Relaxed structures from a DFT study of randomly placed Zr atoms on Si sites in ZrSi2 (Cmcm); 5.9 per 100 lattice sites, or 9% of the Si sites

They can include metastable forms, forms that only their symmetry keeps from distorting, and reference structures, such as a clean host or a free molecule. Many lattices were held, and may come from another functional. Learned potentials proposed many of the starting structures, and made any amorphous part.

A periodic cell (124 Si and 80 Zr atoms), relaxed in PBEsol with the lattice free:
204
Lattice="0.0984 -14.441 0.0184 3.7074 -0.0063 -15.1423 14.8486 -0.1008 3.7903" pbc="T T T"
Si 5.56 -10.874 -14.282
Si 3.818 -8.055 -14.33
Zr 5.654 -5.725 -14.174
Si 3.816 -3.598 -14.157
Zr 7.496 -12.935 -14.134
Si 7.487 -3.549 -14.131
Si 5.637 -0.706 -14.127
Zr 3.792 -13.066 -13.968
Zr 5.732 -8.726 -12.47
Zr 12.293 -3.995 -12.53
Si 13.059 -13.856 -12.393
Si 3.785 -10.78 -12.407
Zr 13.138 -8.766 -12.376
Si 11.195 -6.559 -12.367
Si 7.506 -10.852 -12.294
Si 11.232 -10.882 -12.3
Zr 9.33 -8.769 -12.308
Si 3.778 -6.707 -12.268
Si 7.511 -6.445 -12.321
Si 5.641 -3.621 -12.291
Zr 3.777 -1.507 -12.273
Si 5.691 -13.61 -12.209
Si 9.378 -13.582 -12.223
Si 9.262 -3.569 -12.163
Zr 14.731 -1.635 -12.186
Zr 7.459 -1.458 -12.236
Zr 10.988 -1.333 -12.09
Zr 14.977 -13.152 -10.656
Si 13.121 -10.808 -10.713
Zr 16.978 -5.829 -10.586
Si 14.76 -3.79 -10.596
Si 11.15 -8.072 -10.495
Zr 12.91 -5.851 -10.472
Zr 5.625 -5.779 -10.458
Zr 7.53 -12.897 -10.355
Zr 3.79 -12.8 -10.387
Si 5.752 -10.762 -10.4
Si 9.423 -10.84 -10.387
Zr 3.721 -8.831 -10.393
Si 7.47 -8.048 -10.436
Si 14.898 -7.861 -10.406
Zr 9.333 -5.731 -10.442
Si 3.78 -3.646 -10.444
Si 7.422 -3.614 -10.397
Si 12.987 -0.888 -10.362
Si 5.608 -0.735 -10.409
Zr 11.327 -12.935 -10.342
Si 16.724 -0.863 -10.316
Si 9.241 -0.699 -10.296
Si 11.109 -3.557 -10.208
Si 16.527 -11.02 -10.092
Zr 16.732 -8.766 -8.807
Zr 12.937 -8.624 -8.719
Si 3.82 -6.724 -8.574
Si 7.484 -6.505 -8.619
Si 11.158 -6.516 -8.552
Zr 14.994 -5.712 -8.575
Si 5.617 -3.634 -8.616
Zr 3.757 -1.441 -8.638
Si 13.232 -13.818 -8.483
Si 5.68 -13.627 -8.508
Si 9.429 -13.579 -8.462
Si 16.591 -13.521 -8.454
Zr 14.283 -11.305 -8.465
Si 7.571 -10.841 -8.475
Si 11.289 -10.833 -8.49
Zr 9.391 -8.745 -8.501
Si 16.903 -3.777 -8.54
Si 12.971 -3.723 -8.486
Si 9.239 -3.618 -8.529
Zr 14.885 -1.705 -8.506
Zr 7.408 -1.482 -8.532
Si 3.798 -10.792 -8.367
Zr 5.775 -8.75 -8.365
Zr 11.138 -1.513 -8.445
Si 3.784 -3.48 -6.889
Zr 5.655 -5.844 -6.809
Zr 9.213 -5.77 -6.802
Si 16.586 -10.855 -6.669
Si 11.152 -3.726 -6.74
Si 7.331 -3.635 -6.652
Si 1.94 -0.756 -6.709
Si 5.548 -0.787 -6.651
Si 9.26 -0.781 -6.669
Si 16.753 -0.768 -6.709
Zr 7.555 -12.95 -6.63
Zr 11.345 -12.961 -6.592
Zr 3.841 -12.922 -6.641
Si 5.691 -10.861 -6.612
Si 9.453 -10.831 -6.587
Zr 14.93 -8.646 -6.621
Si 7.583 -8.017 -6.599
Zr 13.089 -5.811 -6.605
Zr 2.041 -5.686 -6.587
Si 14.981 -3.772 -6.558
Si 13.038 -0.893 -6.614
Si 1.938 -10.87 -6.533
Si 3.841 -8.011 -6.538
Si 11.252 -7.851 -6.514
Zr 16.904 -5.924 -6.486
Zr 14.916 -13.091 -6.336
Si 12.991 -10.673 -6.305
Zr 10.998 -1.664 -4.871
Zr 15.041 -1.606 -4.868
Si 9.427 -13.704 -4.775
Si 2.02 -13.642 -4.787
Si 7.635 -10.855 -4.795
Zr 5.694 -8.729 -4.813
Si 9.117 -3.695 -4.822
Si 13.158 -3.701 -4.826
Si 16.824 -3.74 -4.774
Zr 7.391 -1.497 -4.824
Zr 3.69 -1.361 -4.761
Si 16.86 -13.728 -4.694
Si 5.664 -13.537 -4.698
Si 3.734 -10.844 -4.707
Zr 1.96 -8.704 -4.677
Zr 9.417 -8.7 -4.701
Si 14.957 -6.665 -4.71
Si 3.934 -6.521 -4.656
Si 7.394 -6.43 -4.734
Zr 11.132 -5.599 -4.681
Zr 5.046 -4.027 -4.725
Si 2.059 -3.606 -4.725
Si 11.225 -10.868 -4.631
Si 14.923 -10.859 -4.556
Si 13.052 -14.097 -4.542
Zr 16.758 -8.799 -4.36
Zr 13.005 -8.675 -4.45
Si 7.293 -3.534 -3.044
Zr 7.637 -12.999 -2.878
Si 15.131 -3.643 -2.859
Si 5.518 -0.794 -2.927
Si 9.228 -0.787 -2.902
Zr 11.229 -13.058 -2.818
Zr 14.916 -13.097 -2.802
Zr 3.705 -12.941 -2.799
Si 1.785 -10.858 -2.791
Si 13.064 -10.917 -2.787
Zr 5.737 -10.829 -2.821
Si 9.361 -10.844 -2.838
Si 3.899 -8.123 -2.799
Si 7.452 -8.114 -2.83
Si 11.2 -7.74 -2.839
Zr 9.151 -5.845 -2.768
Zr 2.054 -5.673 -2.823
Zr 12.992 -1.848 -2.774
Si 14.953 -7.941 -2.684
Zr 13.231 -5.668 -2.677
Si 1.921 -0.669 -2.733
Zr 5.706 -5.791 -2.59
Si 10.81 -3.683 -2.626
Si 3.695 -3.414 -2.623
Zr 7.281 -1.258 -1.059
Si 13.05 -14.193 -0.984
Si 5.649 -13.486 -0.978
Si 11.232 -10.933 -0.977
Si 14.939 -10.927 -0.968
Zr 9.425 -8.782 -0.971
Zr 1.964 -8.746 -0.973
Zr 13.076 -8.73 -0.975
Si 5.585 -3.524 -0.992
Si 9.36 -13.719 -0.876
Si 1.814 -13.461 -0.879
Si 3.752 -10.867 -0.875
Si 3.789 -6.496 -0.905
Si 11.218 -6.344 -0.937
Si 12.923 -3.722 -0.865
Si 1.961 -3.6 -0.88
Zr 10.769 -1.587 -0.915
Zr 15.204 -1.594 -0.945
Zr 3.755 -1.389 -0.853
Si 7.596 -10.886 -0.832
Zr 5.652 -8.724 -0.798
Si 7.528 -6.624 -0.838
Si 15.016 -6.435 -0.844
Zr 8.508 -3.976 -0.707
Zr 14.918 -13.185 0.741
Si 13.035 -10.862 0.672
Zr 11.307 -13.063 0.925
Si 9.439 -10.906 0.897
Si 11.289 -8.061 0.88
Si 14.953 -8.14 0.948
Zr 13.02 -1.76 0.91
Zr 7.511 -12.941 0.985
Si 5.651 -10.868 0.966
Si 7.541 -8.2 0.974
Si 3.816 -7.991 0.952
Zr 9.438 -6.139 0.958
Zr 13.121 -5.73 0.974
Zr 5.696 -5.63 0.972
Si 10.845 -3.666 0.961
Si 15.085 -3.654 0.996
Si 6.854 -2.97 0.993
Si 9.06 -1.654 1.043
Si 5.588 -0.64 0.991
Si 13.182 -14.074 2.728
Si 11.318 -10.913 2.722
Zr 13.024 -8.698 2.754
Si 15.033 -6.545 2.773
Si 11.236 -6.449 2.824
Zr 14.246 -11.372 2.904
Si 13.074 -3.654 2.953
Zr 15.043 -1.583 3.019

A periodic cell (124 Si and 80 Zr atoms), relaxed in PBEsol with the lattice free:
204
Lattice="3.8348 -0.1518 -14.7154 15.3006 0.0679 3.6691 -0.0314 -14.4044 3.5136" pbc="T T T"
Si 5.719 -0.947 -13.802
Zr 5.709 -8.708 -12.062
Si 3.887 -6.444 -12.064
Zr 7.706 -5.601 -12.079
Si 5.65 -3.717 -12.018
Zr 7.607 -1.666 -11.99
Zr 3.901 -1.55 -11.944
Zr 11.436 -1.401 -11.823
Si 9.647 -3.481 -11.45
Si 13.424 -3.499 -11.461
Zr 13.355 -6.199 -10.598
Zr 7.637 -13.031 -10.38
Zr 3.864 -12.969 -10.271
Si 5.749 -10.862 -10.266
Si 11.474 -8.216 -10.278
Si 7.593 -7.789 -10.309
Si 9.475 -10.92 -10.244
Si 3.866 -7.997 -10.215
Zr 9.624 -5.87 -10.083
Zr 5.618 -5.74 -10.069
Si 3.795 -3.647 -10.135
Si 9.438 -0.9 -10.111
Si 5.76 -0.846 -10.147
Si 17.362 -0.837 -10.116
Si 7.522 -3.674 -10.036
Si 13.44 -1.638 -9.921
Zr 15.068 -4.054 -9.416
Zr 11.767 -3.986 -9.425
Si 15.272 -6.784 -8.708
Si 9.387 -13.766 -8.492
Si 5.786 -13.712 -8.512
Si 7.586 -10.855 -8.484
Si 3.89 -10.812 -8.437
Zr 5.747 -8.705 -8.418
Zr 9.489 -8.74 -8.436
Zr 17.378 -8.665 -8.37
Si 11.568 -6.594 -8.448
Si 3.77 -6.414 -8.363
Si 17.445 -3.537 -8.399
Si 13.404 -13.765 -8.271
Si 11.358 -10.876 -8.255
Zr 13.279 -8.803 -8.261
Si 7.616 -6.425 -8.346
Si 5.66 -3.598 -8.286
Si 9.368 -3.549 -8.338
Zr 3.85 -1.48 -8.271
Si 15.341 -10.78 -8.183
Zr 7.55 -1.52 -8.25
Zr 11.298 -1.355 -8.227
Zr 15.559 -1.32 -8.195
Si 13.436 -2.973 -7.728
Zr 4.004 -12.959 -6.721
Zr 11.12 -13.027 -6.658
Zr 13.437 -5.629 -6.708
Zr 7.569 -12.958 -6.644
Zr 15.626 -12.965 -6.632
Si 5.738 -10.835 -6.618
Si 9.381 -10.839 -6.614
Si 17.362 -10.791 -6.633
Si 3.832 -8.047 -6.578
Si 7.609 -8.002 -6.56
Si 15.304 -7.993 -6.6
Zr 9.563 -5.728 -6.57
Zr 17.207 -5.697 -6.624
Si 1.817 -0.55 -6.636
Si 11.432 -8.137 -6.533
Zr 5.708 -5.732 -6.525
Si 7.657 -3.661 -6.469
Si 3.765 -3.626 -6.505
Si 11.384 -3.598 -6.478
Si 15.464 -3.554 -6.487
Si 9.514 -0.802 -6.463
Si 13.386 -0.717 -6.519
Si 5.759 -0.647 -6.261
Si 17.305 -0.464 -6.299
Zr 13.342 -11.328 -6.052
Si 13.34 -13.856 -5.117
Si 5.714 -13.706 -4.777
Si 9.424 -13.618 -4.786
Si 17.352 -13.597 -4.759
Si 11.156 -10.77 -4.78
Si 15.523 -10.679 -4.845
Zr 1.957 -8.873 -4.791
Zr 17.284 -8.642 -4.77
Si 11.514 -6.398 -4.812
Si 15.316 -6.374 -4.797
Si 5.69 -3.572 -4.843
Zr 3.602 -1.469 -4.789
Si 3.962 -10.902 -4.737
Si 7.592 -10.836 -4.739
Zr 5.715 -8.739 -4.746
Zr 9.45 -8.69 -4.742
Zr 13.419 -8.582 -4.729
Si 3.808 -6.452 -4.748
Si 7.633 -6.381 -4.725
Si 1.864 -3.595 -4.719
Si 13.403 -3.569 -4.71
Si 17.225 -3.533 -4.673
Zr 7.823 -1.532 -4.681
Zr 11.472 -1.513 -4.653
Zr 15.301 -1.435 -4.684
Si 9.577 -3.626 -4.637
Zr 15.088 -12.903 -3.235
Si 13.345 -10.808 -3.077
Si 17.223 -10.806 -3.096
Zr 7.671 -12.984 -3.016
Zr 11.454 -12.955 -3.05
Si 3.797 -8.056 -2.958
Si 11.479 -8.004 -2.959
Zr 3.848 -12.981 -2.854
Si 5.724 -10.924 -2.904
Si 9.503 -10.866 -2.925
Si 7.572 -8.011 -2.924
Si 15.364 -8.006 -2.95
Zr 9.606 -5.779 -2.93
Zr 1.93 -5.711 -2.948
Zr 13.43 -5.734 -2.944
Zr 17.198 -5.685 -2.908
Zr 5.703 -5.623 -2.92
Si 3.675 -3.571 -2.89
Si 15.275 -3.573 -2.855
Si 1.968 -10.876 -2.767
Si 11.505 -3.666 -2.815
Zr 5.747 -1.787 -2.829
Si 1.842 -0.798 -2.807
Si 13.381 -0.817 -2.817
Si 7.838 -3.632 -2.732
Si 9.632 -0.863 -2.708
Zr 17.138 -12.617 -1.158
Si 11.601 -10.895 -1.16
Zr 9.558 -8.754 -1.19
Zr 13.431 -8.734 -1.177
Si 3.788 -6.488 -1.15
Si 1.789 -13.657 -1.118
Si 9.508 -13.676 -1.135
Si 13.382 -13.543 -1.133
Si 15.075 -10.849 -1.11
Zr 5.644 -8.805 -1.129
Zr 1.956 -8.689 -1.06
Si 7.619 -6.405 -1.147
Si 11.577 -6.449 -1.078
Si 15.365 -6.437 -1.12
Si 1.917 -3.573 -1.051
Si 7.629 -10.91 -0.965
Zr 15.281 -1.447 -1.002
Si 3.828 -10.889 -0.936
Si 13.376 -3.647 -0.928
Zr 11.533 -1.596 -0.897
Zr 3.686 -1.442 -0.88
Zr 5.833 -13.033 -0.805
Si 9.563 -3.772 -0.788
Si 5.856 -3.561 -0.779
Zr 7.801 -1.512 -0.765
Si 9.746 -10.849 0.398
Zr 5.716 -5.873 0.52
Zr 9.561 -6.217 0.611
Zr 11.382 -13.154 0.656
Si 7.468 -8.224 0.654
Si 15.405 -8.026 0.683
Zr 13.541 -5.822 0.71
Zr 1.841 -5.676 0.673
Si 3.814 -3.606 0.691
Zr 3.473 -12.994 0.83
Zr 15.121 -12.879 0.848
Si 1.824 -10.763 0.768
Si 11.623 -8.269 0.767
Si 0.045 -3.569 0.827
Si 15.275 -3.569 0.818
Si 3.779 -7.782 0.871
Si 5.732 -0.77 0.883
Si 13.371 -0.783 0.913
Zr 8.118 -12.959 1.081
Si 9.617 -1.848 1.125
Zr 5.824 -11.174 1.449
Zr 11.301 -4.067 1.478
Zr 7.767 -3.991 1.539
Zr 12.759 -10.892 1.639
Si 5.724 -13.868 2.234
Zr 9.368 -8.803 2.348
Si 15.377 -10.666 2.546
Si 7.501 -6.562 2.461
Si 15.394 -6.311 2.546
Si 1.779 -13.624 2.625
Si 13.276 -13.623 2.568
Si 10.206 -11.501 2.588
Si 0.028 -10.715 2.59
Si 3.549 -10.667 2.612
Zr 13.712 -8.456 2.577
Si 11.57 -6.684 2.572
Zr 5.591 -8.561 2.711
Zr 15.338 -1.41 2.698
Si 13.507 -3.441 2.781
Zr 11.581 -1.277 2.894
Si 9.703 -13.996 3.04
Si 7.777 -10.732 3.028
Zr 11.441 -8.97 4.304
Zr 15.263 -12.81 4.401
Si 13.52 -10.641 4.443
Zr 13.523 -5.679 4.419
Zr 7.514 -12.904 4.497
Zr 11.577 -12.738 4.54
Si 15.397 -7.814 4.47
Si 9.437 -10.872 4.858
Si 13.499 -13.554 6.24

A periodic cell (124 Si and 80 Zr atoms), relaxed in PBEsol with the lattice free:
204
Lattice="3.7435 -0.0157 -15.0671 -14.9543 -0.0485 -3.7617 -3.6961 14.4428 0.0287" pbc="T T T"
Zr -13.108 8.641 -17.874
Si -11.179 10.785 -17.891
Si -12.976 13.597 -17.908
Zr -11.215 1.383 -17.798
Si -11.158 6.434 -17.804
Zr -8.249 3.51 -16.554
Zr -14.79 12.935 -16.149
Si -1.916 0.748 -16.005
Si -9.242 0.759 -16.043
Si -5.683 0.781 -16.038
Si -3.79 3.526 -16.035
Si -11.179 3.621 -15.994
Zr -13.016 5.709 -16.048
Zr -5.573 5.665 -15.996
Zr -1.973 5.666 -15.955
Si -7.393 7.987 -15.972
Si -3.734 8.048 -15.974
Si -11.23 8.072 -16.005
Si -13.075 10.785 -16.043
Si -9.282 10.8 -15.986
Si -5.577 10.813 -15.972
Zr -11.188 12.872 -15.99
Zr -7.46 12.91 -15.998
Zr -3.712 12.897 -15.974
Zr -9.456 5.908 -15.807
Si -1.868 3.476 -14.296
Si -5.723 3.562 -14.254
Zr -13.263 8.684 -14.262
Si -11.211 10.758 -14.265
Zr -3.79 1.404 -14.198
Zr 0.016 1.456 -14.165
Si 0.084 6.419 -14.185
Si -3.765 6.47 -14.222
Zr -9.176 8.696 -14.215
Si -5.603 13.608 -14.169
Si -1.835 13.688 -14.154
Zr -11.206 1.459 -14.128
Zr -7.501 1.464 -14.085
Si -13.059 3.644 -14.102
Si 1.914 3.582 -14.054
Si -7.43 6.359 -14.134
Zr -5.582 8.688 -14.093
Zr -1.79 8.68 -14.149
Si -14.853 10.839 -14.111
Si -7.409 10.823 -14.134
Si -3.688 10.786 -14.136
Si 0.02 10.815 -14.12
Si -9.353 13.621 -14.133
Si -13.048 13.666 -14.103
Si -9.343 3.652 -14.024
Si -11.293 6.758 -14.001
Zr -1.925 5.65 -12.635
Si -3.834 3.519 -12.486
Zr -5.401 5.696 -12.37
Si -1.847 10.838 -12.359
Zr -3.815 12.946 -12.394
Si -5.658 0.751 -12.283
Si -1.848 0.78 -12.332
Si -11.19 3.611 -12.292
Si -7.457 3.626 -12.34
Si 0.091 3.602 -12.348
Zr -9.472 5.798 -12.323
Si -3.577 7.89 -12.279
Si -9.195 10.781 -12.291
Si -5.511 10.787 -12.275
Zr -7.44 12.977 -12.312
Si -9.319 0.789 -12.218
Si -7.44 7.684 -12.153
Si -0.073 7.724 -12.175
Zr -11.189 8.937 -12.209
Si -13.186 10.779 -12.206
Zr -11.18 12.824 -12.234
Si 1.851 0.549 -12.13
Zr -12.951 5.82 -12.107
Zr -14.788 12.958 -12.059
Si -1.923 3.472 -11.036
Si -7.438 10.925 -10.658
Zr -5.44 8.484 -10.568
Zr -3.744 1.425 -10.538
Zr -11.183 1.494 -10.381
Si -12.976 3.629 -10.442
Si -11.096 6.833 -10.389
Zr -1.828 12.79 -10.373
Si -9.272 13.649 -10.373
Si -5.564 13.706 -10.378
Zr -7.434 1.588 -10.331
Zr -0.03 1.58 -10.348
Si -9.459 3.661 -10.312
Si -5.276 3.676 -10.272
Zr -7.388 5.488 -10.313
Zr -0.328 5.632 -10.258
Si -3.346 6.243 -10.288
Si -14.77 6.603 -10.255
Zr -1.853 8.823 -10.326
Si -14.919 10.867 -10.262
Si -12.987 13.668 -10.301
Zr -9.034 8.707 -10.195
Zr -13.112 8.78 -10.14
Si -11.039 10.791 -10.138
Si -3.937 10.821 -10.053
Si -14.627 3.661 -8.704
Si 1.89 0.604 -8.57
Zr -2.819 3.478 -8.617
Si -13.046 0.8 -8.506
Si -9.314 0.795 -8.458
Si -5.486 0.817 -8.456
Si -1.959 0.824 -8.478
Zr -12.904 5.864 -8.542
Si -7.257 7.587 -8.543
Si 0.044 7.909 -8.528
Zr -6.414 10.133 -8.525
Si -9.122 10.85 -8.455
Si -13.154 10.926 -8.455
Zr -11.104 13.022 -8.519
Zr -7.406 13.02 -8.455
Si -11.256 3.587 -8.404
Zr -14.927 12.981 -8.433
Zr -3.793 13.125 -8.416
Si -7.451 3.642 -8.324
Si 0.055 3.741 -8.342
Zr -5.256 5.712 -8.298
Zr -9.465 5.772 -8.311
Si -14.863 8.09 -8.335
Si -11.095 8.109 -8.281
Si -3.778 8.34 -8.324
Si -1.875 10.911 -8.296
Zr -1.913 6.072 -7.9
Zr -11.149 10.704 -6.675
Zr -4.202 10.933 -6.714
Zr -11.187 1.469 -6.593
Zr -7.445 1.486 -6.617
Zr -0.014 1.553 -6.615
Si -9.333 3.596 -6.59
Si -5.516 3.562 -6.644
Zr -9.026 8.691 -6.562
Si -14.969 10.846 -6.552
Si -12.961 13.538 -6.592
Si -9.306 13.557 -6.554
Si -11.246 6.409 -6.472
Si -7.505 6.376 -6.522
Si -14.732 6.451 -6.453
Zr -13.132 8.717 -6.474
Zr -1.771 8.797 -6.493
Si -16.749 13.573 -6.548
Si -5.561 13.648 -6.523
Si -1.877 13.658 -6.536
Zr -3.702 1.498 -6.405
Zr -13.478 3.916 -6.361
Si -7.287 10.9 -6.256
Si -1.83 3.75 -6.202
Si -3.748 6.301 -6.158
Zr -5.606 8.476 -6.248
Si -9.299 0.697 -4.786
Si -15.468 3.132 -4.777
Si -13.077 0.745 -4.734
Si -5.657 0.712 -4.716
Si -7.571 3.536 -4.676
Si -11.148 3.571 -4.722
Si -4.083 3.608 -4.689
Zr -5.873 5.673 -4.669
Si -11.104 8.15 -4.71
Si -1.914 10.862 -4.677
Zr -14.898 12.91 -4.702
Si -1.862 0.7 -4.636
Zr -9.367 5.723 -4.632
Zr -1.479 5.939 -4.645
Si -14.91 8.014 -4.59
Si -16.777 10.792 -4.643
Si -13.067 10.816 -4.614
Si -9.266 10.816 -4.618
Zr -11.16 12.931 -4.612
Zr -7.43 12.974 -4.57
Zr -3.706 12.974 -4.576
Zr -12.92 5.959 -4.459
Si -7.486 7.971 -4.534
Si -3.633 7.954 -4.485
Si -5.554 10.793 -4.391
Si -13.39 3.407 -3.66
Zr -1.793 3.261 -3.447
Zr -11.148 1.298 -2.967
Zr 0.072 1.217 -2.868
Zr -3.687 5.645 -2.892
Zr -7.524 1.416 -2.838
Zr -3.888 1.408 -2.785
Si -9.401 3.537 -2.787
Si -5.767 3.58 -2.774
Zr -13.015 8.729 -2.759
Si -11.162 10.82 -2.769
Si -13.054 13.588 -2.797
Si -9.322 13.625 -2.762
Si -7.535 6.438 -2.737
Zr -9.318 8.718 -2.744
Zr -5.584 8.654 -2.7
Zr -1.788 8.74 -2.715
Si -7.45 10.81 -2.737
Si -3.674 10.807 -2.701
Si -5.571 13.605 -2.703
Si -11.188 6.372 -2.637
Si -1.857 0.899 -0.979
Si -3.657 3.578 -0.979
Si -3.665 7.746 -1.039
Zr -1.648 5.686 -0.851
Si -5.56 10.814 -0.893
Zr -3.691 12.935 -0.881
